Relaxed structures from a DFT study of Al on Ga's site at the threading edge (a-type) dislocation in GaN (P63mc)

They can include metastable forms and reference structures, such as a clean host or a free molecule. Learned potentials proposed many of the starting structures, and made any amorphous part.

The defect in the dipole's cell (AlGa339N340, charge -1, net moment 1 μB), relaxed in r2SCAN:
680
Lattice="27.1075 0 -0.0001 1.6682 27.6389 -0.0003 0 0 10.3674" pbc="T T T"
Ga 19.437 0.167 0.002
Ga 22.788 0.173 0
Ga 16.053 0.33 0.004
Ga 26.205 0.356 0.002
Ga 2.511 0.547 0.003
Ga 12.656 0.539 0.003
Ga 5.909 0.704 0.003
Ga 9.27 0.705 0.003
Ga 17.815 2.945 0
Ga 21.125 2.889 0
Ga 24.443 2.939 -0.001
Ga 0.712 3.093 0.001
Ga 14.46 3.102 0
Ga 4.133 3.293 0.001
Ga 11.054 3.313 0
Ga 7.597 3.472 0.003
Ga 18.038 8.447 -0.001
Ga 21.159 8.388 -0.001
Ga 24.29 8.412 -0.001
Ga 27.399 8.523 0
Ga 14.954 8.583 -0.001
Ga 3.328 8.729 0.001
Ga 25.763 11.256 -0.001
Ga 4.565 17.339 0.001
Ga 7.643 17.41 0.001
Ga 10.725 17.377 0.001
Ga 21.285 19.588 0.03
Ga 2.951 20.053 0.001
Ga 12.324 20.113 0.002
Ga 6.068 20.154 0.002
Ga 9.202 20.174 0.002
Ga 17.315 22.634 0.003
Ga 4.374 22.846 0
Ga 14.073 22.803 -0.001
Ga 7.612 22.914 0.001
Ga 10.842 22.899 0.001
Ga 22.768 24.996 0.006
Ga 19.314 25.171 0.011
Ga 26.272 25.253 0.002
Ga 15.907 25.412 0.001
Ga 2.575 25.452 0.001
Ga 5.932 25.595 0.001
Ga 9.247 25.641 0.002
Ga 12.558 25.577 0.001
Ga 20.58 22.295 0.063
N 21.16 8.39 1.948
N 24.293 8.414 1.948
N 18.035 8.454 1.949
N 27.404 8.531 1.948
N 14.946 8.598 1.947
N 3.334 8.747 1.941
N 11.931 8.812 1.937
N 6.16 9.155 1.894
N 9.117 9.198 1.888
N 19.646 11.209 1.939
N 22.707 11.176 1.938
N 25.759 11.263 1.939
N 16.615 11.351 1.941
N 1.656 11.47 1.94
N 13.624 11.557 1.939
N 4.587 11.782 1.926
N 10.691 11.833 1.924
N 7.634 11.929 1.92
N 21.187 13.955 1.926
N 24.216 13.986 1.928
N 18.182 14.099 1.932
N 27.204 14.194 1.935
N 15.203 14.316 1.938
N 3.06 14.469 1.936
N 12.227 14.534 1.936
N 6.099 14.632 1.934
N 9.18 14.652 1.934
N 22.708 16.676 1.888
N 19.728 16.819 1.918
N 25.667 16.898 1.927
N 16.77 17.074 1.934
N 1.522 17.182 1.938
N 13.774 17.267 1.939
N 4.559 17.352 1.941
N 7.641 17.42 1.942
N 10.727 17.39 1.941
N 21.313 19.553 1.903
N 24.103 19.551 1.88
N 18.407 19.818 1.922
N 27.012 19.887 1.934
N 15.395 19.994 1.94
N 2.959 20.062 1.943
N 12.319 20.12 1.946
N 6.069 20.157 1.946
N 9.2 20.177 1.947
N 20.509 22.464 1.932
N 24.949 22.473 1.947
N 19.441 0.155 1.972
N 22.79 0.152 1.971
N 16.041 0.324 1.968
N 26.206 0.321 1.966
N 2.511 0.514 1.966
N 12.651 0.515 1.968
N 5.908 0.684 1.971
N 9.266 0.687 1.972
N 17.816 2.929 1.966
N 21.126 2.876 1.964
N 24.443 2.916 1.964
N 0.713 3.062 1.965
N 14.454 3.084 1.965
N 4.133 3.26 1.97
N 11.05 3.284 1.97
N 7.595 3.463 1.984
N 19.517 5.633 1.959
N 22.766 5.621 1.958
N 16.255 5.723 1.961
N 26.038 5.688 1.96
N 2.258 5.844 1.965
N 12.941 5.891 1.964
N 5.678 6.116 1.976
N 9.528 6.166 1.975
N 17.299 22.627 1.957
N 28.234 22.692 1.95
N 4.375 22.835 1.954
N 14.062 22.797 1.954
N 7.611 22.905 1.955
N 10.837 22.892 1.955
N 22.781 24.985 1.983
N 19.278 25.212 1.972
N 26.276 25.216 1.967
N 2.578 25.422 1.961
N 15.893 25.395 1.963
N 5.931 25.574 1.962
N 9.243 25.625 1.964
N 12.551 25.561 1.963
Ga 22.663 18.475 2.53
Ga 19.814 18.674 2.533
Ga 18.919 21.615 2.544
Ga 19.462 2.007 2.593
Ga 22.785 2.006 2.592
Ga 16.1 2.157 2.594
Ga 26.16 2.156 2.594
Ga 2.461 2.347 2.598
Ga 12.713 2.352 2.597
Ga 5.893 2.537 2.601
Ga 9.296 2.543 2.6
Ga 21.137 4.719 2.593
Ga 17.865 4.773 2.593
Ga 24.413 4.759 2.593
Ga 0.628 4.895 2.594
Ga 14.557 4.918 2.593
Ga 4.022 5.091 2.6
Ga 11.173 5.12 2.598
Ga 7.587 5.323 2.638
Ga 19.578 7.475 2.593
Ga 22.733 7.462 2.593
Ga 25.887 7.527 2.594
Ga 16.441 7.563 2.594
Ga 1.902 7.666 2.596
Ga 13.346 7.713 2.595
Ga 4.932 7.877 2.598
Ga 10.344 7.92 2.594
Ga 21.167 10.227 2.591
Ga 18.09 10.294 2.592
Ga 24.257 10.251 2.592
Ga 15.053 10.441 2.592
Ga 27.323 10.369 2.593
Ga 3.226 10.585 2.592
Ga 12.061 10.651 2.589
Ga 6.145 10.948 2.591
Ga 9.143 10.982 2.589
Ga 19.649 13.04 2.586
Ga 22.708 13.003 2.585
Ga 25.761 13.092 2.589
Ga 16.634 13.193 2.587
Ga 1.656 13.308 2.59
Ga 13.65 13.401 2.588
Ga 4.62 13.595 2.592
Ga 10.677 13.642 2.592
Ga 7.645 13.726 2.592
Ga 21.185 15.774 2.572
Ga 24.23 15.802 2.578
Ga 18.187 15.937 2.575
Ga 27.223 16.026 2.587
Ga 15.219 16.162 2.586
Ga 3.084 16.296 2.591
Ga 6.116 16.45 2.593
Ga 12.222 16.361 2.591
Ga 9.179 16.469 2.593
Ga 25.64 18.712 2.584
Ga 16.86 18.922 2.582
Ga 1.48 19.016 2.59
Ga 13.829 19.102 2.589
Ga 4.537 19.18 2.592
Ga 7.64 19.247 2.593
Ga 10.749 19.218 2.592
Ga 26.692 21.695 2.584
Ga 15.644 21.818 2.578
Ga 2.792 21.885 2.587
Ga 6.011 21.987 2.59
Ga 9.222 22.008 2.59
Ga 12.429 21.95 2.588
Ga 20.941 24.169 2.571
Ga 24.596 24.28 2.594
Ga 17.54 24.444 2.579
Ga 28.036 24.51 2.589
Ga 14.186 24.627 2.587
Ga 4.289 24.664 2.59
Ga 7.598 24.74 2.591
Ga 10.884 24.728 2.591
Ga 22.773 26.868 2.59
Ga 19.367 27.03 2.588
Ga 26.202 27.051 2.592
Ga 15.974 27.225 2.592
Ga 2.513 27.251 2.593
Ga 5.908 27.413 2.594
Ga 12.596 27.402 2.593
Ga 9.256 27.469 2.594
Ga 7.651 8.444 2.719
Ga 23.69 21.211 2.673
N 22.719 18.418 4.45
N 19.581 7.473 4.541
N 22.733 7.462 4.541
N 25.882 7.526 4.54
N 16.449 7.557 4.539
N 1.887 7.659 4.535
N 13.367 7.699 4.534
N 4.902 7.854 4.526
N 10.382 7.892 4.522
N 7.657 8.152 4.513
N 21.167 10.214 4.534
N 24.262 10.238 4.534
N 18.085 10.277 4.534
N 15.046 10.419 4.534
N 27.332 10.352 4.534
N 3.239 10.566 4.531
N 12.053 10.629 4.529
N 6.163 10.904 4.509
N 9.131 10.941 4.505
N 19.64 13.016 4.524
N 22.714 12.983 4.524
N 25.78 13.072 4.527
N 16.616 13.164 4.528
N 1.677 13.286 4.53
N 13.632 13.376 4.531
N 4.639 13.569 4.524
N 10.662 13.618 4.523
N 7.647 13.704 4.52
N 21.183 15.74 4.509
N 24.252 15.773 4.512
N 18.16 15.897 4.514
N 27.24 16.006 4.524
N 15.202 16.135 4.529
N 3.1 16.275 4.53
N 12.208 16.34 4.531
N 6.123 16.434 4.53
N 9.174 16.454 4.53
N 19.749 18.593 4.472
N 25.633 18.704 4.514
N 16.849 18.894 4.526
N 1.481 18.999 4.533
N 13.822 19.085 4.536
N 4.539 19.17 4.537
N 7.64 19.239 4.538
N 10.745 19.208 4.538
N 23.527 21.306 4.524
N 18.879 21.599 4.526
N 26.672 21.702 4.543
N 15.641 21.814 4.542
N 2.789 21.889 4.545
N 6.01 21.992 4.546
N 9.222 22.012 4.547
N 12.429 21.951 4.546
N 19.461 2.034 4.559
N 22.79 2.033 4.558
N 16.101 2.186 4.558
N 26.164 2.191 4.556
N 2.463 2.382 4.56
N 12.712 2.383 4.561
N 5.895 2.562 4.57
N 9.293 2.566 4.57
N 21.138 4.734 4.551
N 17.868 4.789 4.552
N 24.414 4.778 4.551
N 0.625 4.919 4.553
N 14.563 4.937 4.553
N 4.019 5.119 4.562
N 11.178 5.144 4.562
N 7.591 5.334 4.595
N 20.971 24.249 4.553
N 24.603 24.316 4.563
N 17.538 24.475 4.555
N 28.036 24.536 4.554
N 14.184 24.647 4.553
N 4.289 24.686 4.553
N 10.883 24.743 4.553
N 7.598 24.756 4.553
N 22.779 26.903 4.568
N 19.371 27.07 4.56
N 26.208 27.091 4.558
N 2.516 27.286 4.556
N 15.972 27.258 4.559
N 5.911 27.44 4.559
N 12.592 27.427 4.56
N 9.255 27.491 4.56
Ga 19.439 0.178 5.187
Ga 22.79 0.178 5.184
Ga 16.044 0.347 5.19
Ga 26.204 0.355 5.186
Ga 2.511 0.546 5.186
Ga 12.654 0.54 5.187
Ga 5.909 0.704 5.186
Ga 9.27 0.705 5.186
Ga 17.815 2.949 5.184
Ga 21.126 2.892 5.184
Ga 24.443 2.94 5.183
Ga 0.712 3.093 5.184
Ga 14.457 3.107 5.185
Ga 4.133 3.293 5.185
Ga 11.053 3.314 5.184
Ga 7.597 3.471 5.186
Ga 19.518 5.641 5.182
Ga 22.764 5.63 5.182
Ga 16.26 5.731 5.18
Ga 26.033 5.701 5.18
Ga 2.251 5.858 5.177
Ga 12.95 5.9 5.175
Ga 5.68 6.14 5.174
Ga 9.527 6.195 5.171
Ga 18.038 8.446 5.183
Ga 21.159 8.387 5.183
Ga 24.291 8.411 5.183
Ga 27.4 8.522 5.184
Ga 14.953 8.583 5.183
Ga 3.328 8.729 5.184
Ga 11.944 8.79 5.181
Ga 6.196 9.1 5.165
Ga 9.092 9.143 5.16
Ga 19.642 11.197 5.182
Ga 22.708 11.167 5.182
Ga 16.608 11.333 5.182
Ga 25.766 11.251 5.184
Ga 1.666 11.452 5.182
Ga 13.618 11.536 5.18
Ga 4.61 11.755 5.179
Ga 10.676 11.806 5.178
Ga 7.638 11.905 5.177
Ga 21.184 13.941 5.177
Ga 24.224 13.972 5.18
Ga 18.171 14.078 5.179
Ga 27.217 14.179 5.18
Ga 15.193 14.295 5.179
Ga 3.079 14.448 5.182
Ga 12.215 14.513 5.182
Ga 6.109 14.617 5.182
Ga 9.177 14.637 5.182
Ga 22.712 16.66 5.186
Ga 19.712 16.78 5.171
Ga 25.669 16.89 5.173
Ga 16.767 17.054 5.177
Ga 1.53 17.163 5.182
Ga 13.77 17.249 5.183
Ga 4.566 17.339 5.185
Ga 7.643 17.41 5.185
Ga 10.725 17.378 5.185
Ga 24.047 19.581 5.157
Ga 18.439 19.786 5.18
Ga 26.989 19.874 5.178
Ga 15.413 19.979 5.184
Ga 2.949 20.053 5.185
Ga 12.327 20.112 5.186
Ga 6.068 20.154 5.186
Ga 9.203 20.174 5.186
Ga 24.9 22.469 5.154
Ga 17.314 22.635 5.183
Ga 28.217 22.7 5.175
Ga 4.37 22.846 5.183
Ga 14.078 22.803 5.183
Ga 7.612 22.914 5.184
Ga 10.845 22.899 5.184
Ga 22.777 25.017 5.195
Ga 19.283 25.237 5.2
Ga 26.268 25.249 5.186
Ga 15.903 25.414 5.186
Ga 2.573 25.45 5.185
Ga 5.931 25.594 5.185
Ga 9.247 25.641 5.185
Ga 12.558 25.577 5.185
Ga 21.286 19.254 5.287
Ga 20.408 22.547 5.284
N 26.206 0.321 7.149
N 2.511 0.514 7.149
N 17.816 2.929 7.149
N 21.126 2.875 7.148
N 24.443 2.916 7.148
N 0.713 3.062 7.148
N 14.455 3.083 7.15
N 19.517 5.633 7.143
N 22.766 5.621 7.142
N 16.255 5.723 7.145
N 26.037 5.689 7.144
N 2.258 5.845 7.148
N 12.941 5.891 7.148
N 21.16 8.391 7.132
N 24.292 8.416 7.132
N 18.036 8.455 7.133
N 27.403 8.533 7.132
N 14.946 8.597 7.131
N 3.334 8.748 7.124
N 11.931 8.812 7.121
N 6.16 9.155 7.078
N 9.117 9.198 7.072
N 19.648 11.213 7.123
N 22.707 11.18 7.123
N 25.757 11.268 7.124
N 16.615 11.351 7.125
N 1.655 11.47 7.123
N 13.624 11.556 7.123
N 4.587 11.783 7.11
N 10.691 11.833 7.107
N 7.634 11.929 7.104
N 21.191 13.966 7.109
N 24.211 13.998 7.113
N 18.182 14.098 7.116
N 27.203 14.194 7.118
N 15.203 14.315 7.121
N 3.059 14.469 7.12
N 12.227 14.534 7.119
N 6.098 14.632 7.118
N 9.18 14.652 7.118
N 22.707 16.743 7.111
N 19.72 16.817 7.097
N 25.669 16.895 7.104
N 16.769 17.072 7.116
N 1.52 17.182 7.122
N 13.774 17.267 7.123
N 4.558 17.352 7.124
N 7.641 17.42 7.125
N 10.727 17.39 7.125
N 21.316 19.488 7.079
N 24.068 19.522 7.08
N 18.411 19.81 7.105
N 27.003 19.886 7.118
N 15.396 19.994 7.123
N 2.956 20.061 7.127
N 12.319 20.12 7.129
N 6.068 20.157 7.13
N 9.2 20.177 7.131
N 20.503 22.451 7.111
N 24.969 22.476 7.111
N 17.298 22.625 7.131
N 28.24 22.694 7.13
N 4.377 22.835 7.136
N 14.063 22.797 7.136
N 7.611 22.905 7.139
N 10.837 22.892 7.139
N 2.579 25.423 7.145
N 15.893 25.394 7.147
N 5.931 25.574 7.146
N 9.243 25.625 7.147
N 12.551 25.561 7.147
N 19.441 0.152 7.156
N 22.79 0.15 7.155
N 16.043 0.321 7.153
N 12.651 0.514 7.151
N 5.908 0.684 7.155
N 9.266 0.687 7.155
N 4.133 3.26 7.153
N 11.05 3.284 7.154
N 7.595 3.463 7.167
N 5.678 6.116 7.16
N 9.528 6.165 7.159
N 22.785 24.979 7.168
N 19.283 25.206 7.16
N 26.279 25.217 7.15
Al 22.667 18.51 7.748
Ga 19.462 2.005 7.778
Ga 22.785 2.005 7.777
Ga 16.102 2.155 7.78
Ga 26.16 2.157 7.778
Ga 2.461 2.348 7.781
Ga 12.714 2.351 7.781
Ga 5.893 2.537 7.785
Ga 9.296 2.543 7.784
Ga 21.137 4.719 7.777
Ga 17.866 4.772 7.777
Ga 24.413 4.759 7.777
Ga 0.628 4.895 7.778
Ga 14.557 4.917 7.777
Ga 4.022 5.091 7.784
Ga 11.174 5.119 7.782
Ga 7.587 5.323 7.821
Ga 19.578 7.476 7.777
Ga 22.733 7.463 7.777
Ga 25.887 7.528 7.778
Ga 16.441 7.563 7.778
Ga 1.901 7.667 7.78
Ga 13.346 7.712 7.779
Ga 4.931 7.877 7.781
Ga 10.344 7.92 7.778
Ga 21.168 10.229 7.775
Ga 18.092 10.296 7.776
Ga 24.256 10.253 7.776
Ga 15.053 10.441 7.776
Ga 27.321 10.372 7.777
Ga 3.225 10.586 7.775
Ga 12.061 10.651 7.773
Ga 6.145 10.948 7.775
Ga 9.143 10.982 7.773
Ga 19.653 13.046 7.771
Ga 22.707 13.008 7.771
Ga 25.757 13.099 7.774
Ga 16.634 13.192 7.773
Ga 1.655 13.308 7.773
Ga 13.65 13.401 7.772
Ga 4.619 13.595 7.776
Ga 10.677 13.642 7.776
Ga 7.645 13.726 7.776
Ga 21.187 15.788 7.759
Ga 24.223 15.816 7.768
Ga 18.185 15.934 7.769
Ga 27.221 16.025 7.771
Ga 15.218 16.161 7.771
Ga 3.083 16.296 7.775
Ga 6.115 16.45 7.777
Ga 12.222 16.361 7.776
Ga 9.179 16.469 7.777
Ga 19.796 18.664 7.764
Ga 25.635 18.705 7.766
Ga 16.855 18.918 7.767
Ga 1.476 19.016 7.774
Ga 13.828 19.102 7.774
Ga 4.535 19.18 7.776
Ga 7.64 19.247 7.776
Ga 10.748 19.218 7.776
Ga 18.895 21.604 7.756
Ga 26.706 21.698 7.77
Ga 15.641 21.818 7.767
Ga 2.796 21.885 7.771
Ga 6.012 21.987 7.773
Ga 9.222 22.008 7.774
Ga 12.428 21.95 7.772
Ga 20.953 24.157 7.794
Ga 24.604 24.277 7.78
Ga 17.538 24.441 7.769
Ga 28.039 24.51 7.773
Ga 14.186 24.627 7.773
Ga 4.29 24.664 7.774
Ga 7.599 24.74 7.775
Ga 10.884 24.728 7.775
Ga 22.774 26.865 7.778
Ga 19.37 27.024 7.785
Ga 26.203 27.052 7.776
Ga 15.975 27.224 7.778
Ga 2.514 27.251 7.777
Ga 5.908 27.413 7.777
Ga 12.596 27.402 7.777
Ga 9.256 27.469 7.778
Ga 7.651 8.444 7.903
Ga 23.76 21.209 7.861
N 22.669 18.483 9.61
N 19.46 2.028 9.744
N 22.789 2.031 9.742
N 16.104 2.177 9.743
N 26.164 2.191 9.739
N 2.463 2.383 9.744
N 12.712 2.382 9.745
N 21.138 4.732 9.735
N 17.868 4.786 9.736
N 24.413 4.777 9.735
N 0.625 4.92 9.736
N 14.565 4.934 9.737
N 4.019 5.12 9.746
N 11.179 5.144 9.746
N 19.581 7.473 9.725
N 22.733 7.462 9.725
N 25.881 7.527 9.723
N 16.45 7.556 9.723
N 1.886 7.66 9.719
N 13.368 7.698 9.718
N 4.902 7.854 9.71
N 10.382 7.892 9.706
N 7.657 8.152 9.697
N 21.168 10.216 9.717
N 24.261 10.24 9.718
N 18.086 10.278 9.718
N 15.048 10.42 9.718
N 27.33 10.355 9.718
N 3.238 10.566 9.714
N 12.054 10.629 9.713
N 6.163 10.904 9.693
N 9.131 10.941 9.689
N 19.643 13.02 9.708
N 22.712 12.988 9.708
N 25.772 13.079 9.711
N 16.621 13.168 9.713
N 1.676 13.285 9.714
N 13.633 13.375 9.715
N 4.639 13.569 9.708
N 10.662 13.617 9.707
N 7.647 13.704 9.704
N 21.177 15.748 9.688
N 24.237 15.793 9.697
N 18.174 15.909 9.705
N 27.238 16.004 9.709
N 15.202 16.132 9.713
N 3.1 16.275 9.714
N 12.208 16.339 9.715
N 6.123 16.433 9.714
N 9.174 16.453 9.714
N 19.768 18.621 9.683
N 25.64 18.696 9.694
N 16.835 18.886 9.708
N 1.483 18.999 9.716
N 13.818 19.084 9.719
N 4.54 19.169 9.72
N 7.64 19.238 9.722
N 10.743 19.207 9.722
N 23.612 21.31 9.694
N 18.811 21.597 9.708
N 26.695 21.705 9.729
N 15.626 21.817 9.729
N 2.797 21.889 9.729
N 6.012 21.991 9.73
N 9.22 22.012 9.73
N 12.423 21.952 9.73
N 24.614 24.317 9.747
N 17.535 24.473 9.739
N 28.04 24.537 9.738
N 14.183 24.648 9.737
N 4.291 24.686 9.737
N 10.882 24.744 9.737
N 7.599 24.757 9.737
N 26.21 27.093 9.741
N 2.517 27.288 9.74
N 15.972 27.257 9.742
N 5.911 27.441 9.743
N 12.592 27.428 9.744
N 9.255 27.492 9.744
N 5.895 2.562 9.754
N 9.294 2.566 9.754
N 7.591 5.334 9.779
N 20.989 24.176 9.756
N 22.779 26.893 9.752
N 19.379 27.038 9.75
Ga 6.196 9.1 10.348
Ga 9.092 9.143 10.344
Ga 22.686 16.721 10.335
Ga 24.051 19.571 10.33
Ga 19.518 5.64 10.365
Ga 22.764 5.63 10.365
Ga 16.261 5.73 10.363
Ga 26.032 5.701 10.364
Ga 2.251 5.859 10.361
Ga 12.951 5.898 10.358
Ga 5.68 6.14 10.357
Ga 9.527 6.195 10.355
Ga 11.944 8.789 10.365
Ga 19.643 11.201 10.365
Ga 22.707 11.171 10.365
Ga 16.61 11.336 10.365
Ga 1.665 11.452 10.366
Ga 13.619 11.535 10.364
Ga 4.609 11.755 10.362
Ga 10.676 11.806 10.361
Ga 7.638 11.905 10.36
Ga 21.184 13.954 10.36
Ga 24.216 13.989 10.363
Ga 18.177 14.089 10.361
Ga 27.216 14.178 10.364
Ga 15.194 14.294 10.363
Ga 3.078 14.448 10.365
Ga 12.215 14.513 10.366
Ga 6.109 14.617 10.366
Ga 9.177 14.637 10.366
Ga 19.733 16.824 10.356
Ga 25.667 16.888 10.361
Ga 16.769 17.053 10.36
Ga 1.529 17.163 10.365
Ga 13.771 17.248 10.366
Ga 18.423 19.788 10.355
Ga 26.991 19.873 10.362
Ga 15.408 19.981 10.366
Ga 24.934 22.478 10.355
Ga 28.23 22.702 10.363
